Relaxed structures: Fm-3m Al(111) on I41/amd Zr9S2(001)

28 cells of Al(111) on 2 of Zr9S2(001), with [2-1-1] along [100]; the film is strained by +0.4% and −0.6% in the plane and +0.2% along its normal. The learned potential PET-MAD placed the film on the substrate, for up to three pairs of terminations. DFT then relaxed up to 6 Å on each side of the interface, with the rest of the substrate held and the rest of the film rigid, and the same atoms of each slab alone.

The interface (Al168S24Zr108), relaxed in r2SCAN+rVV10:
300
Lattice="9.7849 0 0 0 19.5697 0 0 0 40.32" pbc="T T F"
Zr 1.37 4.892 6.881
Zr 8.412 4.894 6.88
Zr 1.37 14.677 6.881
Zr 8.412 14.679 6.88
Zr 0 1.939 7.138
S 2.589 2.547 7.069
S 7.192 2.552 7.069
S 2.586 7.24 7.073
S 7.192 7.238 7.073
Zr 9.782 7.864 7.141
Zr 0 11.724 7.138
S 2.589 12.332 7.069
S 7.192 12.337 7.069
S 2.586 17.024 7.073
S 7.192 17.023 7.073
Zr 9.782 17.648 7.141
Zr 2.442 0.005 7.737
Zr 7.339 0.004 7.736
Zr 2.442 9.789 7.737
Zr 7.339 9.789 7.736
Zr 4.892 1.876 8.347
Zr 4.89 7.911 8.346
Zr 4.892 11.661 8.347
Zr 4.89 17.696 8.346
Zr 3.485 4.893 8.762
Zr 6.297 4.893 8.765
Zr 3.485 14.678 8.762
Zr 6.297 14.678 8.765
Zr 0 0 9.625
Zr 1.841 2.487 9.641
Zr 7.944 2.486 9.639
Zr -0.001 4.891 9.588
Zr 1.837 7.299 9.642
Zr 7.945 7.304 9.643
Zr 0 9.785 9.625
Zr 1.841 12.272 9.641
Zr 7.944 12.271 9.639
Zr -0.001 14.676 9.588
Zr 1.837 17.084 9.642
Zr 7.945 17.089 9.643
Zr 3.482 0.002 10.626
Zr 6.296 0 10.621
Zr 3.482 9.787 10.626
Zr 6.296 9.784 10.621
Zr 4.892 3.212 11.015
Zr 4.893 6.575 11.014
Zr 4.892 12.997 11.015
Zr 4.893 16.36 11.014
Zr 2.151 4.892 11.746
Zr 7.634 4.892 11.746
Zr 2.151 14.677 11.746
Zr 7.634 14.677 11.746
S 2.662 2.23 12.089
S 7.123 2.23 12.089
S 2.662 7.555 12.089
S 7.123 7.555 12.089
S 2.662 12.015 12.089
S 7.123 12.015 12.089
S 2.662 17.34 12.089
S 7.123 17.34 12.089
Zr 0 2.742 12.431
Zr 0 7.043 12.431
Zr 0 12.527 12.431
Zr 0 16.828 12.431
Zr 1.679 0 13.146
Zr 8.106 0 13.146
Zr 1.679 9.785 13.146
Zr 8.106 9.785 13.146
Zr 4.892 1.434 13.508
Zr 4.892 8.351 13.508
Zr 4.892 11.219 13.508
Zr 4.892 18.136 13.508
Zr 4.892 4.892 14.308
Zr 4.892 14.677 14.308
Zr 2.446 3.147 14.487
Zr 7.339 3.147 14.487
Zr 2.446 6.638 14.487
Zr 7.339 6.638 14.487
Zr 2.446 12.932 14.487
Zr 7.339 12.932 14.487
Zr 2.446 16.423 14.487
Zr 7.339 16.423 14.487
Zr 0 4.892 14.667
Zr 0 14.677 14.667
Zr 9.776 1.404 15.435
Zr 9.781 8.371 15.42
Zr 9.78 11.201 15.427
Zr 0.003 18.17 15.445
Zr 3.195 0.001 15.813
Zr 3.185 9.792 15.796
Zr 6.578 9.786 15.795
Zr 6.574 19.565 15.807
Zr 4.895 2.705 16.613
Zr 4.889 7.101 16.583
Zr 4.873 12.452 16.599
Zr 4.877 16.871 16.587
S 2.267 2.213 16.905
S 7.498 2.218 16.947
S 2.278 7.58 16.913
S 7.512 7.602 16.892
S 2.241 12 16.88
S 7.505 11.982 16.879
S 2.266 17.346 16.926
S 7.511 17.341 16.865
Zr 2.806 4.912 17.214
Zr 7.004 4.918 17.184
Zr 6.938 14.641 17.174
Zr 2.843 14.665 17.226
Zr 0.007 3.384 17.602
Zr 9.775 16.216 17.637
Zr 0.005 6.521 17.705
Zr 9.778 13.057 17.72
Zr 1.385 9.804 18.229
Zr 8.394 9.8 18.26
Zr 1.386 19.542 18.281
Zr 8.354 19.559 18.266
Zr 4.78 9.94 19.068
Zr 4.895 19.452 19.073
Zr 3.166 2.333 19.348
Zr 6.58 7.54 19.317
Zr 6.739 12.125 19.343
Zr 3.004 12.265 19.336
Zr 6.652 17.076 19.268
Zr 4.97 4.92 19.422
Zr 3.15 7.505 19.39
Zr 3.031 17.042 19.425
Zr 6.638 2.41 19.471
Zr 5.01 14.593 19.694
Zr 8.28 4.982 19.895
Zr 8.249 14.609 19.869
Al 0.009 2.091 19.976
Zr 1.593 4.946 20.02
Zr 1.399 14.7 20.013
Al 9.456 17.445 20.095
Al 9.638 7.854 20.178
Al 9.753 11.758 20.269
Al 2.319 10.02 21.01
Al 7.231 19.31 20.986
Al 2.665 19.414 20.968
Al 7.449 9.91 21.139
Al 4.769 11.615 21.634
Al 4.899 17.769 21.578
Al 4.976 1.016 21.745
Al 4.811 8.8 21.724
Al 4.174 3.492 21.845
Al 0.038 19.553 21.792
Al 4.301 6.206 21.897
Al 1.768 2.209 21.958
Al 8.103 2.171 21.991
Al 7.185 7.229 22.006
Al 1.908 7.519 22.016
Al 7.056 13.097 22.005
Al 3.492 15.405 22.01
Al 6.929 15.968 21.981
Al 1.382 17.079 22.033
Al 6.629 4.461 22.055
Al 2.095 12.791 22.053
Al 9.495 5.895 22.232
Al 9.578 14.47 22.314
Al 2.025 4.798 22.642
Al 0.362 10.32 23.051
Al 2.837 0.417 23.918
Al 7.732 0.395 24.052
Al 7.797 8.992 24.053
Al 5.311 10.274 24.096
Al 5.298 13.033 24.148
Al 0.329 1.812 24.236
Al 5.332 7.543 24.201
Al 2.793 8.995 24.154
Al 5.288 15.845 24.185
Al 5.316 18.68 24.161
Al 5.292 1.893 24.252
Al 5.224 4.694 24.314
Al 7.725 6.088 24.344
Al 0.363 7.639 24.272
Al 2.867 11.627 24.298
Al 7.776 11.646 24.258
Al 0.417 12.877 24.324
Al 2.841 14.399 24.35
Al 7.748 14.455 24.314
Al 2.922 17.244 24.251
Al 7.751 17.247 24.269
Al 0.43 18.583 24.295
Al 2.846 3.152 24.404
Al 7.697 3.259 24.353
Al 2.913 6.274 24.447
Al 0.437 15.874 24.399
Al 0.309 4.614 24.491
Al 1.234 0.483 26.618
Al 6.126 0.483 26.618
Al 3.68 1.881 26.618
Al 8.572 1.881 26.618
Al 1.234 3.279 26.618
Al 6.126 3.279 26.618
Al 3.68 4.676 26.618
Al 8.572 4.676 26.618
Al 1.234 6.074 26.618
Al 6.126 6.074 26.618
Al 3.68 7.472 26.618
Al 8.572 7.472 26.618
Al 1.234 8.87 26.618
Al 6.126 8.87 26.618
Al 3.68 10.268 26.618
Al 8.572 10.268 26.618
Al 1.234 11.666 26.618
Al 6.126 11.666 26.618
Al 3.68 13.063 26.618
Al 8.572 13.063 26.618
Al 1.234 14.461 26.618
Al 6.126 14.461 26.618
Al 3.68 15.859 26.618
Al 8.572 15.859 26.618
Al 1.234 17.257 26.618
Al 6.126 17.257 26.618
Al 3.68 18.655 26.618
Al 8.572 18.655 26.618
Al 4.495 0.483 28.92
Al 9.388 0.483 28.92
Al 2.049 1.881 28.92
Al 6.942 1.881 28.92
Al 4.495 3.279 28.92
Al 9.388 3.279 28.92
Al 2.049 4.676 28.92
Al 6.942 4.676 28.92
Al 4.495 6.074 28.92
Al 9.388 6.074 28.92
Al 2.049 7.472 28.92
Al 6.942 7.472 28.92
Al 4.495 8.87 28.92
Al 9.388 8.87 28.92
Al 2.049 10.268 28.92
Al 6.942 10.268 28.92
Al 4.495 11.666 28.92
Al 9.388 11.666 28.92
Al 2.049 13.063 28.92
Al 6.942 13.063 28.92
Al 4.495 14.461 28.92
Al 9.388 14.461 28.92
Al 2.049 15.859 28.92
Al 6.942 15.859 28.92
Al 4.495 17.257 28.92
Al 9.388 17.257 28.92
Al 2.049 18.655 28.92
Al 6.942 18.655 28.92
Al 2.873 0.481 31.218
Al 7.765 0.481 31.218
Al 0.426 1.879 31.218
Al 5.319 1.879 31.218
Al 2.873 3.277 31.218
Al 7.765 3.277 31.218
Al 0.426 4.675 31.218
Al 5.319 4.675 31.218
Al 2.873 6.072 31.218
Al 7.765 6.072 31.218
Al 0.426 7.47 31.218
Al 5.319 7.47 31.218
Al 2.873 8.868 31.218
Al 7.765 8.868 31.218
Al 0.426 10.266 31.218
Al 5.319 10.266 31.218
Al 2.873 11.664 31.218
Al 7.765 11.664 31.218
Al 0.426 13.062 31.218
Al 5.319 13.062 31.218
Al 2.873 14.46 31.218
Al 7.765 14.46 31.218
Al 0.426 15.857 31.218
Al 5.319 15.857 31.218
Al 2.873 17.255 31.218
Al 7.765 17.255 31.218
Al 0.426 18.653 31.218
Al 5.319 18.653 31.218
Al 1.242 0.485 33.539
Al 6.135 0.485 33.539
Al 3.689 1.883 33.539
Al 8.581 1.883 33.539
Al 1.242 3.28 33.539
Al 6.135 3.28 33.539
Al 3.689 4.678 33.539
Al 8.581 4.678 33.539
Al 1.242 6.076 33.539
Al 6.135 6.076 33.539
Al 3.689 7.474 33.539
Al 8.581 7.474 33.539
Al 1.242 8.872 33.539
Al 6.135 8.872 33.539
Al 3.689 10.27 33.539
Al 8.581 10.27 33.539
Al 1.242 11.668 33.539
Al 6.135 11.668 33.539
Al 3.689 13.065 33.539
Al 8.581 13.065 33.539
Al 1.242 14.463 33.539
Al 6.135 14.463 33.539
Al 3.689 15.861 33.539
Al 8.581 15.861 33.539
Al 1.242 17.259 33.539
Al 6.135 17.259 33.539
Al 3.689 18.657 33.539
Al 8.581 18.657 33.539

The strained slab of Fm-3m Al(111) alone (Al168), relaxed in r2SCAN+rVV10:
168
Lattice="9.7849 0 0 0 19.5697 0 0 0 25.6" pbc="T T F"
Al 4.441 0.483 7.031
Al 9.333 0.483 7.031
Al 1.994 1.881 7.031
Al 6.887 1.881 7.031
Al 4.441 3.279 7.031
Al 9.333 3.279 7.031
Al 1.994 4.677 7.031
Al 6.887 4.677 7.031
Al 4.441 6.075 7.031
Al 9.333 6.075 7.031
Al 1.994 7.473 7.031
Al 6.887 7.473 7.031
Al 4.441 8.87 7.031
Al 9.333 8.87 7.031
Al 1.994 10.268 7.031
Al 6.887 10.268 7.031
Al 4.441 11.666 7.031
Al 9.333 11.666 7.031
Al 1.994 13.064 7.031
Al 6.887 13.064 7.031
Al 4.441 14.462 7.031
Al 9.333 14.462 7.031
Al 1.994 15.86 7.031
Al 6.887 15.86 7.031
Al 4.441 17.257 7.031
Al 9.333 17.257 7.031
Al 1.994 18.655 7.031
Al 6.887 18.655 7.031
Al 2.813 0.49 9.351
Al 7.706 0.49 9.351
Al 0.367 1.888 9.351
Al 5.26 1.888 9.351
Al 2.813 3.286 9.351
Al 7.706 3.286 9.351
Al 0.367 4.683 9.351
Al 5.26 4.683 9.351
Al 2.813 6.081 9.351
Al 7.706 6.081 9.351
Al 0.367 7.479 9.351
Al 5.26 7.479 9.351
Al 2.813 8.877 9.351
Al 7.706 8.877 9.351
Al 0.367 10.275 9.351
Al 5.26 10.275 9.351
Al 2.813 11.673 9.351
Al 7.706 11.673 9.351
Al 0.367 13.07 9.351
Al 5.26 13.07 9.351
Al 2.813 14.468 9.351
Al 7.706 14.468 9.351
Al 0.367 15.866 9.351
Al 5.26 15.866 9.351
Al 2.813 17.264 9.351
Al 7.706 17.264 9.351
Al 0.367 18.662 9.351
Al 5.26 18.662 9.351
Al 1.184 0.494 11.649
Al 6.077 0.494 11.649
Al 3.631 1.892 11.649
Al 8.523 1.892 11.649
Al 1.184 3.29 11.649
Al 6.077 3.29 11.649
Al 3.631 4.687 11.649
Al 8.523 4.687 11.649
Al 1.184 6.085 11.649
Al 6.077 6.085 11.649
Al 3.631 7.483 11.649
Al 8.523 7.483 11.649
Al 1.184 8.881 11.649
Al 6.077 8.881 11.649
Al 3.631 10.279 11.649
Al 8.523 10.279 11.649
Al 1.184 11.677 11.649
Al 6.077 11.677 11.649
Al 3.631 13.075 11.649
Al 8.523 13.075 11.649
Al 1.184 14.472 11.649
Al 6.077 14.472 11.649
Al 3.631 15.87 11.649
Al 8.523 15.87 11.649
Al 1.184 17.268 11.649
Al 6.077 17.268 11.649
Al 3.631 18.666 11.649
Al 8.523 18.666 11.649
Al 4.446 0.494 13.95
Al 9.338 0.494 13.95
Al 2 1.892 13.95
Al 6.892 1.892 13.95
Al 4.446 3.29 13.95
Al 9.338 3.29 13.95
Al 2 4.687 13.95
Al 6.892 4.687 13.95
Al 4.446 6.085 13.95
Al 9.338 6.085 13.95
Al 2 7.483 13.95
Al 6.892 7.483 13.95
Al 4.446 8.881 13.95
Al 9.338 8.881 13.95
Al 2 10.279 13.95
Al 6.892 10.279 13.95
Al 4.446 11.677 13.95
Al 9.338 11.677 13.95
Al 2 13.075 13.95
Al 6.892 13.075 13.95
Al 4.446 14.472 13.95
Al 9.338 14.472 13.95
Al 2 15.87 13.95
Al 6.892 15.87 13.95
Al 4.446 17.268 13.95
Al 9.338 17.268 13.95
Al 2 18.666 13.95
Al 6.892 18.666 13.95
Al 2.823 0.492 16.249
Al 7.716 0.492 16.249
Al 0.377 1.89 16.249
Al 5.269 1.89 16.249
Al 2.823 3.288 16.249
Al 7.716 3.288 16.249
Al 0.377 4.686 16.249
Al 5.269 4.686 16.249
Al 2.823 6.083 16.249
Al 7.716 6.083 16.249
Al 0.377 7.481 16.249
Al 5.269 7.481 16.249
Al 2.823 8.879 16.249
Al 7.716 8.879 16.249
Al 0.377 10.277 16.249
Al 5.269 10.277 16.249
Al 2.823 11.675 16.249
Al 7.716 11.675 16.249
Al 0.377 13.073 16.249
Al 5.269 13.073 16.249
Al 2.823 14.47 16.249
Al 7.716 14.47 16.249
Al 0.377 15.868 16.249
Al 5.269 15.868 16.249
Al 2.823 17.266 16.249
Al 7.716 17.266 16.249
Al 0.377 18.664 16.249
Al 5.269 18.664 16.249
Al 1.193 0.496 18.569
Al 6.085 0.496 18.569
Al 3.639 1.894 18.569
Al 8.531 1.894 18.569
Al 1.193 3.292 18.569
Al 6.085 3.292 18.569
Al 3.639 4.689 18.569
Al 8.531 4.689 18.569
Al 1.193 6.087 18.569
Al 6.085 6.087 18.569
Al 3.639 7.485 18.569
Al 8.531 7.485 18.569
Al 1.193 8.883 18.569
Al 6.085 8.883 18.569
Al 3.639 10.281 18.569
Al 8.531 10.281 18.569
Al 1.193 11.679 18.569
Al 6.085 11.679 18.569
Al 3.639 13.076 18.569
Al 8.531 13.076 18.569
Al 1.193 14.474 18.569
Al 6.085 14.474 18.569
Al 3.639 15.872 18.569
Al 8.531 15.872 18.569
Al 1.193 17.27 18.569
Al 6.085 17.27 18.569
Al 3.639 18.668 18.569
Al 8.531 18.668 18.569

The interface (Al168S24Zr108), relaxed in r2SCAN+rVV10:
300
Lattice="9.7849 0 0 0 19.5697 0 0 0 40.32" pbc="T T F"
Zr 9.776 3.088 6.556
Zr 9.779 6.695 6.557
Zr 9.776 12.873 6.556
Zr 9.779 16.48 6.557
Zr 7.304 1.749 7.39
Zr 2.473 1.757 7.391
Zr 2.469 8.022 7.384
Zr 7.299 8.044 7.395
Zr 2.473 11.542 7.391
Zr 7.304 11.534 7.39
Zr 2.469 17.807 7.384
Zr 7.299 17.829 7.395
Zr 0.001 -0.001 7.465
Zr 0.001 9.784 7.465
Zr 4.894 9.779 8.135
Zr 4.894 19.564 8.135
Zr 4.893 3.54 8.449
Zr 4.893 13.325 8.449
Zr 1.666 4.892 8.455
Zr 8.109 4.893 8.463
Zr 4.895 6.243 8.451
Zr 1.666 14.677 8.455
Zr 8.109 14.678 8.463
Zr 4.895 16.027 8.451
Zr 0.002 2.308 9.491
Zr 0 7.474 9.49
Zr 0.002 12.093 9.491
Zr 0 17.259 9.49
S 2.657 2.691 9.767
S 7.127 2.691 9.767
S 2.657 7.095 9.765
S 7.128 7.093 9.77
S 2.657 12.476 9.767
S 7.127 12.476 9.767
S 2.657 16.88 9.765
S 7.128 16.878 9.77
Zr 2.191 9.783 10.05
Zr 2.191 19.567 10.05
Zr 7.594 9.782 10.059
Zr 7.594 19.567 10.059
Zr 4.891 1.707 10.828
Zr 4.893 8.078 10.832
Zr 4.891 11.492 10.828
Zr 4.893 17.862 10.832
Zr 3.426 4.892 11.143
Zr 6.357 4.89 11.143
Zr 3.426 14.677 11.143
Zr 6.357 14.675 11.143
Zr 0 4.892 12.007
Zr 0 14.677 12.007
Zr 1.746 2.446 12.186
Zr 8.039 2.446 12.186
Zr 1.746 7.339 12.186
Zr 8.039 7.339 12.186
Zr 1.746 12.231 12.186
Zr 8.039 12.231 12.186
Zr 1.746 17.123 12.186
Zr 8.039 17.123 12.186
Zr 0 0 12.366
Zr 0 9.785 12.366
Zr 3.458 0 13.166
Zr 6.327 0 13.166
Zr 3.458 9.785 13.166
Zr 6.327 9.785 13.166
Zr 4.892 3.214 13.528
Zr 4.892 6.571 13.528
Zr 4.892 12.998 13.528
Zr 4.892 16.356 13.528
Zr 2.151 4.892 14.242
Zr 7.634 4.892 14.242
Zr 2.151 14.677 14.242
Zr 7.634 14.677 14.242
S 2.662 2.23 14.585
S 7.123 2.23 14.585
S 2.662 7.555 14.585
S 7.123 7.555 14.585
S 2.662 12.015 14.585
S 7.123 12.015 14.585
S 2.662 17.34 14.585
S 7.123 17.34 14.585
Zr 0 2.742 14.927
Zr 0 7.043 14.927
Zr 0 12.527 14.927
Zr 0 16.828 14.927
Zr 1.689 0 15.627
Zr 8.114 9.79 15.626
Zr 8.118 19.567 15.593
Zr 1.694 9.784 15.686
Zr 4.887 1.375 16.019
Zr 4.876 8.385 16.032
Zr 4.885 18.165 16.012
Zr 4.886 11.192 16.058
Zr 7.258 3.148 16.947
Zr 7.28 6.599 16.941
Zr 7.272 16.368 16.945
Zr 2.524 3.155 16.973
Zr 2.486 6.626 17
Zr 2.509 12.95 17.004
Zr 7.273 12.973 16.975
Zr 2.497 16.39 16.974
Zr 4.872 4.927 17.089
Zr 9.784 4.872 17.148
Zr 4.873 14.633 17.069
Zr 0.005 14.673 17.148
Zr 9.782 18.108 17.828
Zr 0.001 1.468 17.863
Zr 9.767 8.338 17.888
Zr 0.027 11.315 17.914
Zr 6.776 9.791 18.322
Zr 6.853 19.562 18.286
Zr 2.955 19.549 18.358
Zr 2.981 9.757 18.459
S 7.537 17.188 19.245
S 2.276 2.306 19.302
S 7.54 2.354 19.295
S 7.545 7.421 19.257
S 7.601 12.153 19.303
S 2.238 17.225 19.305
S 2.165 7.416 19.372
S 2.272 12.107 19.38
Zr 4.893 17.308 19.44
Zr 4.879 7.408 19.51
Zr 4.931 12.169 19.455
Zr 4.925 2.166 19.625
Zr 6.922 4.892 19.585
Zr 2.941 4.847 19.761
Zr 2.929 14.697 19.823
Zr 6.866 14.686 19.755
Zr 9.769 16.291 20.168
Zr 0.049 3.247 20.276
Zr 9.699 6.409 20.261
Al 9.068 9.971 20.311
Al 9.324 19.524 20.383
Zr 0.058 13.055 20.549
Al 6.395 9.534 21.195
Al 6.562 19.248 21.198
Al 3.715 19.47 21.571
Al 5.304 4.279 21.691
Al 3.631 9.073 21.849
Al 7.302 12.398 21.928
Al 4.983 14.099 21.912
Al 3.111 2.8 21.96
Al 6.485 6.866 22.09
Al 6.14 16.615 22.054
Al 3.511 16.677 22.062
Al 8.19 4.638 22.224
Al 3.748 6.325 22.21
Al 1.104 10.471 22.197
Al 2.58 12.755 22.198
Al 8.331 14.916 22.244
Al 1.076 1.243 22.316
Al 8.264 1.811 22.299
Al 1.294 4.83 22.288
Al 1.296 15.088 22.325
Al 1.274 18.147 22.265
Al 1.383 7.567 22.416
Al 8.696 8.461 22.384
Al 4.894 11.368 22.351
Al 8.474 17.773 22.401
Al 5.618 1.734 22.463
Al 9.619 12.734 23.603
Al 4.669 18.376 24.297
Al 7.101 0.159 24.398
Al 4.631 4.365 24.378
Al 4.7 15.567 24.382
Al 2.224 0.139 24.529
Al 2.174 3.002 24.524
Al 7.078 3.002 24.524
Al 4.727 7.186 24.547
Al 7.094 8.577 24.526
Al 4.668 9.936 24.542
Al 7.102 11.366 24.478
Al 4.636 12.818 24.544
Al 9.551 4.389 24.595
Al 2.246 5.845 24.594
Al 7.129 5.761 24.566
Al 9.569 7.191 24.628
Al 2.263 8.647 24.619
Al 9.541 10.04 24.557
Al 2.21 11.393 24.597
Al 2.184 14.114 24.648
Al 7.131 14.099 24.558
Al 9.551 15.508 24.629
Al 2.252 16.895 24.555
Al 7.099 16.929 24.617
Al 4.556 1.571 24.74
Al 9.536 1.569 24.658
Al 9.598 18.342 24.663
Al 0.578 0.185 26.903
Al 5.47 0.185 26.903
Al 3.024 1.583 26.903
Al 7.917 1.583 26.903
Al 0.578 2.981 26.903
Al 5.47 2.981 26.903
Al 3.024 4.379 26.903
Al 7.917 4.379 26.903
Al 0.578 5.777 26.903
Al 5.47 5.777 26.903
Al 3.024 7.175 26.903
Al 7.917 7.175 26.903
Al 0.578 8.572 26.903
Al 5.47 8.572 26.903
Al 3.024 9.97 26.903
Al 7.917 9.97 26.903
Al 0.578 11.368 26.903
Al 5.47 11.368 26.903
Al 3.024 12.766 26.903
Al 7.917 12.766 26.903
Al 0.578 14.164 26.903
Al 5.47 14.164 26.903
Al 3.024 15.562 26.903
Al 7.917 15.562 26.903
Al 0.578 16.959 26.903
Al 5.47 16.959 26.903
Al 3.024 18.357 26.903
Al 7.917 18.357 26.903
Al 3.84 0.185 29.205
Al 8.732 0.185 29.205
Al 1.393 1.583 29.205
Al 6.286 1.583 29.205
Al 3.84 2.981 29.205
Al 8.732 2.981 29.205
Al 1.393 4.379 29.205
Al 6.286 4.379 29.205
Al 3.84 5.777 29.205
Al 8.732 5.777 29.205
Al 1.393 7.175 29.205
Al 6.286 7.175 29.205
Al 3.84 8.572 29.205
Al 8.732 8.572 29.205
Al 1.393 9.97 29.205
Al 6.286 9.97 29.205
Al 3.84 11.368 29.205
Al 8.732 11.368 29.205
Al 1.393 12.766 29.205
Al 6.286 12.766 29.205
Al 3.84 14.164 29.205
Al 8.732 14.164 29.205
Al 1.393 15.562 29.205
Al 6.286 15.562 29.205
Al 3.84 16.959 29.205
Al 8.732 16.959 29.205
Al 1.393 18.357 29.205
Al 6.286 18.357 29.205
Al 2.217 0.184 31.503
Al 7.109 0.184 31.503
Al 4.663 1.582 31.503
Al 9.556 1.582 31.503
Al 2.217 2.979 31.503
Al 7.109 2.979 31.503
Al 4.663 4.377 31.503
Al 9.556 4.377 31.503
Al 2.217 5.775 31.503
Al 7.109 5.775 31.503
Al 4.663 7.173 31.503
Al 9.556 7.173 31.503
Al 2.217 8.571 31.503
Al 7.109 8.571 31.503
Al 4.663 9.969 31.503
Al 9.556 9.969 31.503
Al 2.217 11.366 31.503
Al 7.109 11.366 31.503
Al 4.663 12.764 31.503
Al 9.556 12.764 31.503
Al 2.217 14.162 31.503
Al 7.109 14.162 31.503
Al 4.663 15.56 31.503
Al 9.556 15.56 31.503
Al 2.217 16.958 31.503
Al 7.109 16.958 31.503
Al 4.663 18.356 31.503
Al 9.556 18.356 31.503
Al 0.587 0.187 33.824
Al 5.479 0.187 33.824
Al 3.033 1.585 33.824
Al 7.925 1.585 33.824
Al 0.587 2.983 33.824
Al 5.479 2.983 33.824
Al 3.033 4.381 33.824
Al 7.925 4.381 33.824
Al 0.587 5.779 33.824
Al 5.479 5.779 33.824
Al 3.033 7.176 33.824
Al 7.925 7.176 33.824
Al 0.587 8.574 33.824
Al 5.479 8.574 33.824
Al 3.033 9.972 33.824
Al 7.925 9.972 33.824
Al 0.587 11.37 33.824
Al 5.479 11.37 33.824
Al 3.033 12.768 33.824
Al 7.925 12.768 33.824
Al 0.587 14.166 33.824
Al 5.479 14.166 33.824
Al 3.033 15.563 33.824
Al 7.925 15.563 33.824
Al 0.587 16.961 33.824
Al 5.479 16.961 33.824
Al 3.033 18.359 33.824
Al 7.925 18.359 33.824
